Relaxed structures from a DFT study of a vacancy of Pb paired with a vacancy of O at the head-to-tail 90° domain wall on (101) in tetragonal PbTiO3

They can include metastable forms and reference structures, such as a clean host or a free molecule. Learned potentials proposed many of the starting structures, and made any amorphous part.

The defect with the wall at one place (O155Pb51Ti52), relaxed in r2SCAN+rVV10:
258
Lattice="5.7218 7.7498 0 -5.7218 7.7498 0 3.587 -0.0001 37.0891" pbc="T T T"
O -4.186 5.812 0.412
O 1.535 5.814 0.41
O -4.186 9.686 0.411
O 1.535 9.686 0.41
O -1.318 1.937 0.468
O -1.317 5.811 0.468
O -1.317 9.688 0.47
O -1.318 13.563 0.468
O 0.139 3.875 1.836
O 0.137 7.75 1.837
O 5.86 7.75 1.838
O 0.138 11.625 1.837
Ti -0.062 1.938 2.076
Ti -0.063 5.813 2.076
Ti -0.063 9.687 2.077
Ti -0.063 13.562 2.077
Pb 2.692 3.875 2.199
Pb -3.03 7.75 2.198
Pb 2.692 7.75 2.199
Pb 2.693 11.626 2.199
O 1.485 1.938 3.266
O -1.373 5.812 3.284
O 1.485 5.813 3.266
O 4.349 5.812 3.284
O -1.373 9.688 3.284
O 1.485 9.687 3.266
O 4.349 9.688 3.284
O 1.485 13.562 3.267
O 2.803 3.875 4.686
O -2.919 7.75 4.687
O 2.803 7.75 4.686
O 2.803 11.625 4.687
Ti -3.178 5.813 4.939
Ti 2.544 5.813 4.939
Ti -3.178 9.688 4.939
Ti 2.543 9.688 4.939
Pb -0.439 3.875 5.04
Pb -0.439 7.75 5.04
Pb 5.283 7.751 5.04
Pb -0.439 11.626 5.04
O 1.243 1.938 6.13
O -1.611 5.813 6.123
O 1.243 5.813 6.13
O 4.111 5.813 6.123
O -1.612 9.688 6.123
O 1.243 9.688 6.13
O 4.11 9.688 6.124
O 1.243 13.563 6.131
O -0.304 3.875 7.551
O -0.304 7.75 7.551
O 5.418 7.751 7.551
O -0.304 11.625 7.551
Ti -0.571 1.938 7.797
Ti -0.571 5.813 7.797
Ti -0.57 9.688 7.796
Ti -0.57 13.563 7.796
Pb 2.166 3.876 7.905
Pb 2.166 7.75 7.905
Pb -3.556 7.75 7.905
Pb 2.166 11.626 7.905
O 1.005 1.938 8.979
O -1.871 5.813 8.989
O 1.005 5.814 8.98
O 3.85 5.813 8.988
O -1.872 9.688 8.989
O 1.005 9.688 8.98
O 3.851 9.688 8.991
O 1.005 13.562 8.98
O 2.309 3.876 10.408
O -3.413 7.75 10.408
O 2.31 7.751 10.408
O 2.31 11.626 10.408
Ti 2.06 1.938 10.653
Ti 2.06 5.814 10.655
Ti 2.061 9.688 10.652
Ti 2.06 13.563 10.655
Pb -0.929 3.876 10.758
Pb -0.93 7.752 10.755
Pb 4.792 7.751 10.757
Pb -0.929 11.625 10.754
O 0.751 1.938 11.849
O -2.093 5.814 11.832
O 3.629 5.812 11.83
O -2.095 9.688 11.832
O 0.752 9.688 11.849
O 3.626 9.689 11.837
O 0.75 5.813 11.851
O 0.75 13.563 11.85
O -0.769 3.878 13.245
O 4.952 7.75 13.244
O -0.771 7.752 13.241
O -0.771 11.624 13.24
Ti -0.944 5.817 13.504
Ti 4.777 5.811 13.502
Ti -0.951 9.689 13.508
Ti 4.773 9.689 13.509
Pb 1.8 3.874 13.575
Pb -3.922 7.753 13.575
Pb 1.8 7.766 13.582
Pb 1.799 11.615 13.581
O 0.562 1.937 14.651
O -2.309 5.814 14.707
O 0.565 5.819 14.655
O 3.411 5.814 14.702
O -2.314 9.688 14.707
O 0.562 9.689 14.655
O 3.416 9.689 14.718
O 0.564 13.558 14.654
O 1.949 3.877 16.075
O -3.772 7.75 16.075
O 1.968 7.758 16.082
O 1.968 11.621 16.081
Ti 2.143 1.938 16.322
Ti 2.153 5.821 16.303
Ti 2.155 13.559 16.307
Pb -0.589 3.891 16.425
Pb 5.133 7.741 16.42
Pb -0.579 7.768 16.446
Ti 2.169 9.692 16.353
Pb -0.579 11.612 16.441
O 0.592 1.94 17.499
O -2.264 5.832 17.528
O 0.609 5.81 17.504
O 3.458 5.794 17.519
O -2.265 9.688 17.529
O 0.616 9.69 17.509
O 0.607 13.567 17.502
O 3.502 9.692 17.552
O -0.72 3.865 18.91
O -0.72 7.745 18.917
O 4.995 7.766 18.904
O -0.731 11.633 18.912
Ti 5.137 9.69 19.126
Pb 2.543 3.962 19.184
Ti -0.476 5.799 19.187
Ti 5.237 5.834 19.177
Pb -3.179 7.656 19.204
Ti -0.507 9.691 19.217
Pb 2.445 7.748 19.318
Pb 2.454 11.652 19.342
O 3.663 5.825 20.331
O 3.681 9.69 20.341
O 0.835 1.928 20.372
O -2.04 5.81 20.359
O 0.838 5.806 20.359
O -2.035 9.684 20.393
O 0.833 9.701 20.357
O 0.819 13.575 20.362
Ti 2.15 1.936 21.663
O 2.41 3.833 21.79
O -3.307 7.781 21.785
O 2.323 7.753 21.754
O 2.349 11.643 21.774
Ti 2.563 5.77 22.03
Ti 2.546 9.692 22.061
Ti 2.612 13.635 22.092
Pb -0.125 7.714 22.226
Pb -0.097 11.681 22.195
Pb -0.3 3.954 22.269
Pb 5.429 7.666 22.274
O 1.087 1.926 23.195
O -1.769 5.788 23.222
O 1.015 5.81 23.165
O 3.895 5.841 23.184
O 0.988 9.706 23.203
O 3.886 9.668 23.197
O 1.034 13.554 23.2
O -0.211 3.862 24.615
O -0.125 7.786 24.645
O -0.221 11.603 24.61
O 5.493 7.735 24.655
Ti 5.799 5.799 24.972
Ti -0.034 5.889 24.965
Ti 0.08 9.664 25.042
Ti 5.809 9.676 24.953
Pb 2.979 3.894 25.117
Pb 3.012 7.736 25.092
Pb 3.038 11.664 25.109
O 1.364 5.811 26.049
O 1.363 1.982 26.133
O 4.207 5.789 26.088
O 4.24 9.688 26.109
O -1.447 9.761 26.126
O -1.449 5.726 26.174
O 1.424 9.687 26.159
O 1.35 13.5 26.151
O 2.873 3.893 27.498
O 2.919 7.737 27.523
O 2.899 11.608 27.556
Ti 3.173 1.879 27.722
O -2.819 7.748 27.651
Ti 3.157 5.807 27.809
Ti 3.166 9.698 27.798
Ti 3.17 13.615 27.764
Pb 0.41 3.872 27.899
Pb 6.182 7.759 27.883
Pb 0.419 11.632 27.938
Pb 0.408 7.744 27.951
O 1.574 1.966 28.954
O -1.273 5.825 28.992
O 1.591 5.821 28.97
O 4.463 5.79 28.984
O -1.278 9.688 28.957
O 1.601 9.661 28.989
O 4.467 9.688 28.988
O 1.576 13.536 28.973
O 0.271 3.884 30.403
O 0.272 7.748 30.396
O 6.008 7.748 30.384
O 0.281 11.613 30.411
Ti 6.266 5.815 30.641
Ti 6.265 9.689 30.623
Pb 3.522 3.852 30.747
Ti 0.533 5.807 30.659
Pb -2.206 7.755 30.732
Ti 0.547 9.686 30.661
Pb 3.524 11.638 30.743
Pb 3.531 7.755 30.759
O 1.842 1.939 31.821
O -1.034 5.816 31.833
O 1.84 5.811 31.84
O 4.687 5.814 31.824
O -1.035 9.681 31.827
O 4.686 9.683 31.823
O 1.844 13.565 31.835
O 1.845 9.68 31.851
O 3.375 3.872 33.247
O 3.375 7.748 33.254
O -2.352 7.751 33.259
O 3.374 11.626 33.252
Ti 3.624 1.933 33.5
Ti 3.625 5.809 33.493
Ti 3.625 9.69 33.493
Ti 3.622 13.566 33.501
Pb 0.893 3.87 33.602
Pb 0.897 7.748 33.61
Pb 6.613 7.753 33.599
Pb 0.894 11.628 33.606
O 2.051 1.94 34.675
O -0.794 5.813 34.699
O 2.054 5.809 34.678
O 4.929 5.809 34.694
O -0.792 9.687 34.697
O 2.055 9.688 34.681
O 4.93 9.688 34.693
O 2.051 13.56 34.678
O 0.726 3.874 36.089
O 0.73 7.749 36.09
O 6.449 7.75 36.085
O 0.728 11.625 36.09
Pb 3.901 3.876 36.425
Ti 0.915 5.811 36.352
Ti 6.636 5.814 36.352
Pb -1.82 7.749 36.427
Pb 3.9 7.75 36.422
Ti 0.916 9.688 36.352
Ti 6.636 9.687 36.352
Pb 3.901 11.624 36.424

The defect with the wall at one place (O155Pb51Ti52), relaxed in r2SCAN+rVV10:
258
Lattice="5.7218 7.7498 0 -5.7218 7.7498 0 2.1353 -0.0001 37.0891" pbc="T T T"
O 1.074 1.94 0.368
O 1.076 5.814 0.383
O 3.943 5.803 0.448
O -1.774 9.69 0.444
O 1.087 9.687 0.395
O 3.949 9.69 0.431
O 1.074 13.566 0.384
O -1.781 5.825 0.453
O -0.332 3.884 1.804
O 5.388 7.748 1.805
O -0.32 7.755 1.818
O -0.317 11.622 1.819
Ti -0.543 1.943 2.035
Ti -0.516 5.81 2.061
Ti -0.525 9.689 2.069
Ti -0.512 13.571 2.055
Pb 2.241 3.897 2.158
Pb -3.479 7.735 2.166
Pb 2.238 7.776 2.215
Pb 2.24 11.608 2.223
O 1.011 1.939 3.203
O 1.025 5.824 3.241
O 3.878 9.693 3.242
O 1.025 13.559 3.243
O -1.823 5.843 3.281
O 3.899 5.783 3.27
O -1.847 9.691 3.255
O 1.008 9.689 3.283
O 2.322 3.869 4.628
O -3.407 7.761 4.636
O 2.331 7.745 4.692
O 2.319 11.64 4.697
Ti -3.646 5.832 4.938
Ti 2.085 5.802 4.928
Ti -3.716 9.692 4.852
Pb -0.887 7.676 4.998
Ti 2.046 9.689 4.994
Pb -0.896 11.688 4.966
Pb -0.909 3.879 5.099
Pb 4.818 7.781 5.066
O 0.717 1.948 6.045
O 3.649 5.735 6.107
O 0.764 5.836 6.096
O -2.091 5.896 6.143
O -2.153 9.69 6.085
O 3.625 9.695 6.101
O 0.741 13.556 6.093
O 0.767 9.675 6.203
O -0.848 3.902 7.538
O 4.889 7.748 7.512
O -0.698 7.827 7.632
Ti -1.198 9.683 7.618
O -0.676 11.528 7.647
Ti 4.654 9.699 7.836
Ti -0.97 13.534 7.796
Ti -1.017 5.88 7.872
Pb 1.868 7.602 7.901
Pb 1.866 11.762 7.883
Pb 1.696 3.853 7.966
Pb -4.012 7.791 7.968
O 0.487 1.948 8.946
O 3.402 5.826 8.941
O -2.388 9.713 8.927
O 3.271 9.678 8.945
O 0.566 13.585 8.909
O -2.374 5.789 8.994
O 0.556 5.789 8.952
O 1.718 11.52 10.229
O 1.79 7.817 10.289
O 1.852 3.898 10.36
O -3.959 7.738 10.38
Ti 1.764 1.909 10.686
Ti 1.65 5.848 10.672
Ti 1.756 13.593 10.655
Pb -1.126 3.947 10.839
Pb 4.606 7.694 10.818
Ti 1.822 9.683 10.802
Pb -1.239 11.594 10.804
O 0.379 1.941 11.817
O 3.207 5.865 11.808
O 0.342 13.563 11.764
O -2.577 5.64 11.875
O 0.354 5.754 11.855
O 0.399 9.738 11.863
O 3.254 9.708 11.891
O -2.536 9.767 11.873
O 4.594 7.755 13.226
O -1.152 11.655 13.229
O -1.104 3.851 13.261
O -1.176 7.734 13.35
Ti -1.402 9.625 13.449
Ti 4.314 5.807 13.511
Ti -1.416 5.853 13.473
Pb 1.373 3.874 13.634
Pb -4.346 7.745 13.65
Pb 1.285 7.745 13.614
Ti 4.366 9.696 13.571
Pb 1.327 11.632 13.628
O 0.189 1.914 14.704
O -2.693 5.804 14.699
O 0.169 5.793 14.682
O 3.015 5.814 14.698
O -2.676 9.684 14.686
O 0.177 9.708 14.674
O 3.041 9.69 14.729
O 0.158 13.577 14.683
O 1.467 3.865 16.124
O -4.246 7.747 16.114
O 1.451 7.749 16.107
O 1.46 11.631 16.125
Ti 1.21 1.936 16.398
Ti 1.191 5.809 16.361
Ti 1.195 9.687 16.36
Ti 1.198 13.561 16.378
Pb -1.79 3.891 16.481
Pb -1.774 7.748 16.461
Pb 3.925 7.745 16.492
Pb -1.779 11.607 16.471
O 2.764 5.815 17.546
O -0.112 9.687 17.546
O -0.105 1.932 17.568
O -2.958 5.812 17.554
O -0.111 5.809 17.551
O -2.948 9.682 17.552
O 2.761 9.683 17.554
O -0.111 13.566 17.557
O -1.66 3.875 18.982
O -1.656 7.749 18.984
O 4.061 7.748 18.984
O -1.659 11.622 18.974
Ti -1.912 5.815 19.234
Ti 3.809 5.807 19.227
Ti -1.905 9.683 19.237
Ti 3.808 9.689 19.231
Pb 0.82 3.877 19.341
Pb 0.825 7.747 19.334
Pb 6.54 7.747 19.345
Pb 0.823 11.623 19.336
O 2.501 1.936 20.424
O -0.344 5.81 20.404
O 2.498 5.808 20.42
O 5.375 5.809 20.405
O -0.342 9.689 20.403
O 2.498 9.688 20.424
O 5.375 9.687 20.409
O 2.499 13.562 20.425
O 0.967 3.874 21.82
O 0.967 7.749 21.815
O 6.687 7.748 21.82
O 0.968 11.623 21.819
Ti 0.785 1.937 22.088
Ti 0.786 5.813 22.088
Ti 0.789 9.686 22.088
Ti 0.786 13.56 22.087
Pb 3.53 3.875 22.163
Pb -2.193 7.75 22.165
Pb 3.531 7.748 22.161
Pb 3.53 11.625 22.163
O 2.294 1.936 23.231
O 2.295 5.813 23.23
O 2.295 9.685 23.232
O 2.294 13.562 23.232
O -0.578 5.813 23.285
O 5.143 5.811 23.285
O -0.577 9.686 23.284
O 5.144 9.687 23.287
O 3.687 3.875 24.654
O -2.035 7.749 24.656
O 3.688 7.749 24.655
O 3.687 11.624 24.655
Ti -1.834 5.812 24.901
Ti 3.888 5.813 24.901
Ti -1.834 9.687 24.9
Ti 3.888 9.687 24.902
Pb 1.135 3.875 25.025
Pb 6.857 7.75 25.024
Pb 1.136 7.75 25.025
Pb 1.135 11.625 25.025
O 2.338 1.937 26.086
O -0.524 5.812 26.104
O 2.338 5.812 26.086
O 5.198 5.812 26.104
O -0.524 9.687 26.103
O 2.338 9.687 26.087
O 5.198 9.687 26.105
O 2.338 13.562 26.086
O 1.012 3.875 27.504
O 1.012 7.75 27.504
O 6.734 7.75 27.504
O 1.012 11.625 27.504
Ti 1.265 1.938 27.761
Ti 1.265 5.813 27.762
Ti 1.265 9.688 27.762
Ti 1.265 13.562 27.762
Pb 4.247 3.875 27.866
Pb -1.474 7.75 27.866
Pb 4.248 7.75 27.867
Pb 4.248 11.625 27.867
O 2.567 1.938 28.949
O -0.301 5.812 28.943
O 2.567 5.813 28.95
O 5.42 5.813 28.942
O -0.302 9.687 28.942
O 5.42 9.688 28.942
O 2.566 9.687 28.951
O 2.567 13.562 28.95
O 4.103 3.876 30.365
O -1.619 7.75 30.365
O 4.104 7.751 30.366
O 4.104 11.625 30.366
Ti -1.36 5.813 30.617
Ti 4.361 5.813 30.617
Ti -1.361 9.688 30.616
Ti 4.362 9.688 30.618
Pb 1.624 3.877 30.728
Pb 7.346 7.749 30.728
Pb 1.624 7.752 30.731
Pb 1.624 11.624 30.731
O 2.786 1.938 31.794
O -0.059 5.814 31.808
O 2.787 5.814 31.797
O 5.663 5.812 31.807
O -0.059 9.688 31.806
O 2.789 9.688 31.801
O 5.665 9.688 31.806
O 2.787 13.562 31.797
O 1.473 3.877 33.221
O 1.475 7.752 33.224
O 7.195 7.75 33.221
O 1.475 11.625 33.223
Ti 1.717 1.939 33.47
Ti 1.72 5.815 33.474
Ti 1.722 9.689 33.478
Ti 1.72 13.562 33.475
Pb 4.711 3.876 33.58
Pb -1.011 7.751 33.581
Pb 4.711 7.75 33.579
Pb 4.711 11.629 33.58
O 0.152 9.688 34.649
O 5.871 9.689 34.646
O 3.028 1.939 34.661
O 0.153 5.813 34.654
O 3.029 5.814 34.666
O 5.874 5.814 34.651
O 3.029 9.689 34.675
O 3.028 13.564 34.667
O 4.543 3.877 36.057
O -1.179 7.751 36.059
O 4.546 7.751 36.06
O 4.544 11.627 36.061
Ti -0.994 5.812 36.332
Ti 4.729 5.817 36.329
Ti -0.992 9.689 36.327
Ti 4.721 9.69 36.325
Pb 1.994 3.879 36.396
Pb 1.992 7.751 36.418
Pb 7.716 7.754 36.397
Pb 1.993 11.627 36.418

The defect with the wall at one place (O155Pb51Ti52), relaxed in r2SCAN+rVV10 with forces of up to 0.11 eV/Å left:
258
Lattice="5.7218 7.7498 0 -5.7218 7.7498 0 3.587 -0.0001 37.0891" pbc="T T T"
O -4.22 5.813 0.4
O 1.502 5.813 0.4
O -4.221 9.688 0.399
O 1.502 9.688 0.401
O -1.354 1.938 0.46
O -1.354 5.813 0.46
O -1.354 9.688 0.46
O -1.354 13.563 0.46
O 0.101 3.876 1.827
O 0.1 7.751 1.828
O 5.823 7.751 1.827
O 0.1 11.626 1.827
Ti -0.1 1.939 2.063
Ti -0.101 5.814 2.063
Ti -0.102 9.689 2.064
Ti -0.101 13.563 2.063
Pb 2.656 3.878 2.184
Pb -3.065 7.751 2.184
Pb 2.655 7.752 2.183
Pb 2.656 11.626 2.183
O 1.447 1.939 3.254
O -1.411 5.813 3.273
O 1.446 5.814 3.255
O 4.312 5.815 3.274
O -1.411 9.689 3.274
O 1.445 9.689 3.256
O 4.312 9.689 3.273
O 1.446 13.563 3.255
O 2.76 3.877 4.678
O -2.962 7.751 4.677
O 2.759 7.752 4.677
O 2.76 11.626 4.677
Ti -3.226 5.813 4.927
Ti 2.496 5.816 4.927
Ti -3.223 9.689 4.925
Ti 2.494 9.689 4.927
Pb -0.487 3.878 5.022
Pb -0.486 7.753 5.029
Pb 5.235 7.751 5.022
Pb -0.486 11.627 5.029
O 1.196 1.939 6.116
O -1.659 5.815 6.113
O 1.195 5.813 6.119
O 4.062 5.814 6.115
O -1.659 9.689 6.115
O 1.196 9.69 6.121
O 4.061 9.689 6.114
O 1.195 13.565 6.119
O -0.358 3.877 7.54
O -0.358 7.751 7.546
O 5.366 7.752 7.541
O -0.358 11.628 7.546
Ti -0.631 1.94 7.781
Ti -0.629 5.811 7.785
Ti -0.625 9.69 7.792
Ti -0.629 13.568 7.786
Pb 2.112 3.882 7.877
Pb -3.609 7.75 7.876
Pb 2.11 7.761 7.901
Pb 2.11 11.618 7.901
O 0.952 1.942 8.96
O -1.933 5.818 8.979
O 0.948 5.813 8.969
O 3.791 5.812 8.982
O -1.926 9.69 8.984
O 0.95 9.689 8.974
O 3.798 9.688 8.983
O 0.949 13.564 8.967
O 2.258 3.875 10.389
O -3.468 7.757 10.388
O 2.244 7.75 10.406
O 2.247 11.627 10.409
Ti 1.991 1.942 10.616
Ti 2.016 5.804 10.631
Ti 2.018 13.576 10.627
Pb -0.963 7.727 10.723
Ti 2 9.688 10.668
Pb -0.964 11.656 10.727
Pb -0.972 3.854 10.767
Pb 4.747 7.775 10.771
O 0.68 1.942 11.803
O -2.155 5.821 11.812
O 0.696 5.829 11.835
O 3.564 5.814 11.827
O -2.155 9.689 11.835
O 0.678 9.691 11.847
O 3.555 9.684 11.845
O 0.701 13.546 11.836
O -0.859 3.882 13.228
O 4.884 7.749 13.239
O -0.803 7.766 13.218
O -0.802 11.614 13.221
Ti -1.036 9.689 13.404
Ti -0.963 5.817 13.492
Ti 4.766 5.814 13.503
Pb 1.833 7.596 13.508
Ti 4.736 9.693 13.546
Pb 1.833 11.772 13.486
Pb 1.82 3.87 13.627
Pb -3.913 7.782 13.606
O 0.54 1.957 14.615
O 0.522 5.828 14.629
O 0.538 13.542 14.626
O -2.368 5.832 14.656
O 3.374 5.804 14.683
O -2.347 9.689 14.651
O 0.567 9.681 14.671
O 3.423 9.684 14.799
O -3.81 7.757 16.04
Ti 1.797 9.687 15.983
O 1.944 3.89 16.059
O 2.017 7.762 16.08
O 2.017 11.598 16.091
Ti 2.135 1.944 16.346
Ti 2.155 13.53 16.329
Ti 2.206 5.874 16.391
Pb -0.503 3.934 16.484
Pb 5.191 7.713 16.515
Pb -0.67 7.679 16.558
Pb -0.68 11.692 16.553
O 0.573 1.958 17.49
O 0.629 5.803 17.499
O 3.542 5.771 17.526
O -2.239 5.859 17.489
O -2.253 9.667 17.491
O 0.687 9.673 17.496
O 0.611 13.561 17.463
O -0.654 3.851 18.896
O -0.646 7.736 18.95
O 5.165 7.788 18.932
O -0.629 11.609 18.91
Ti -0.324 9.676 19.243
Ti -0.345 5.8 19.26
Ti 5.263 5.889 19.255
Ti 5.379 9.663 19.33
Pb 2.629 3.909 19.39
Pb -3.119 7.739 19.374
Pb 2.565 11.652 19.405
O 0.934 13.565 20.345
O 0.92 5.747 20.445
O -1.941 5.789 20.38
O -1.905 9.687 20.401
O 0.942 9.728 20.433
O 3.848 9.761 20.416
O 0.996 1.937 20.45
O 3.845 5.725 20.465
O 2.464 3.858 21.848
O -3.237 7.737 21.816
O 2.439 11.643 21.789
O 2.466 7.747 21.941
Ti 2.734 5.862 22.049
Ti 2.737 9.627 22.005
Ti 2.732 1.948 22.084
Ti 2.72 13.558 22.097
Pb -0.015 3.881 22.222
Pb 5.695 7.744 22.234
Pb 0.024 7.758 22.171
Pb -0.024 11.621 22.185
O 1.136 9.715 23.247
O 4.004 9.687 23.247
O 1.162 1.911 23.279
O -1.698 5.79 23.275
O 1.137 5.786 23.264
O 4.009 5.824 23.282
O -1.694 9.688 23.28
O 1.152 13.57 23.261
O -0.171 3.862 24.699
O -0.165 7.747 24.674
O 5.542 7.748 24.684
O -0.18 11.633 24.692
Ti 0.092 5.814 24.925
Ti 5.802 5.806 24.942
Ti 0.093 9.688 24.906
Ti 5.817 9.685 24.943
Pb 3.07 3.887 25.027
Pb -2.645 7.754 25.044
Pb 3.062 7.754 25.014
Pb 3.068 11.6 25.03
O 1.386 1.929 26.14
O -1.49 5.812 26.112
O 1.385 5.814 26.126
O 4.233 5.815 26.12
O -1.491 9.682 26.111
O 1.384 9.688 26.113
O 4.231 9.68 26.114
O 1.381 13.561 26.13
O 2.908 3.875 27.538
O -2.813 7.747 27.54
O 2.904 7.75 27.545
O 2.908 11.621 27.533
Ti 3.171 1.94 27.773
Ti 3.167 5.815 27.781
Ti 3.169 9.682 27.78
Ti 3.171 13.558 27.773
Pb 0.43 3.877 27.892
Pb 6.155 7.747 27.897
Pb 0.428 7.751 27.885
Pb 0.43 11.619 27.888
O 1.592 1.937 28.97
O -1.259 5.808 28.977
O 1.588 5.81 28.967
O 4.46 5.812 28.982
O -1.258 9.688 28.976
O 1.588 9.689 28.965
O 4.463 9.686 28.98
O 1.59 13.558 28.968
O 0.268 3.874 30.393
O 0.268 7.749 30.388
O 5.992 7.749 30.393
O 0.267 11.623 30.392
Ti 0.529 5.813 30.633
Ti 6.253 5.81 30.632
Ti 0.529 9.686 30.632
Ti 6.254 9.687 30.633
Pb 3.515 3.874 30.737
Pb -2.208 7.749 30.735
Pb 3.516 7.749 30.74
Pb 3.515 11.624 30.738
O 1.827 1.937 31.832
O -1.051 5.813 31.82
O 1.826 5.813 31.83
O 4.672 5.812 31.822
O -1.05 9.685 31.819
O 1.826 9.686 31.829
O 4.672 9.686 31.821
O 1.827 13.56 31.83
O 3.351 3.875 33.245
O -2.372 7.749 33.244
O 3.351 7.75 33.246
O 3.351 11.624 33.244
Ti 3.6 1.937 33.485
Ti 3.601 5.812 33.485
Ti 3.602 9.687 33.485
Ti 3.6 13.563 33.485
Pb 0.873 3.875 33.588
Pb 6.594 7.75 33.587
Pb 0.873 7.75 33.588
Pb 0.872 11.624 33.588
O 2.026 1.937 34.669
O -0.82 5.813 34.688
O 2.026 5.812 34.669
O 4.902 5.812 34.689
O -0.82 9.687 34.688
O 2.026 9.688 34.669
O 4.902 9.687 34.689
O 2.026 13.562 34.669
O 0.694 3.875 36.079
O 0.694 7.75 36.078
O 6.416 7.75 36.078
O 0.694 11.625 36.079
Ti 0.884 5.813 36.338
Ti 6.605 5.813 36.338
Ti 0.884 9.688 36.338
Ti 6.605 9.688 36.338
Pb 3.874 3.875 36.41
Pb -1.848 7.751 36.41
Pb 3.874 7.751 36.41
Pb 3.874 11.626 36.41
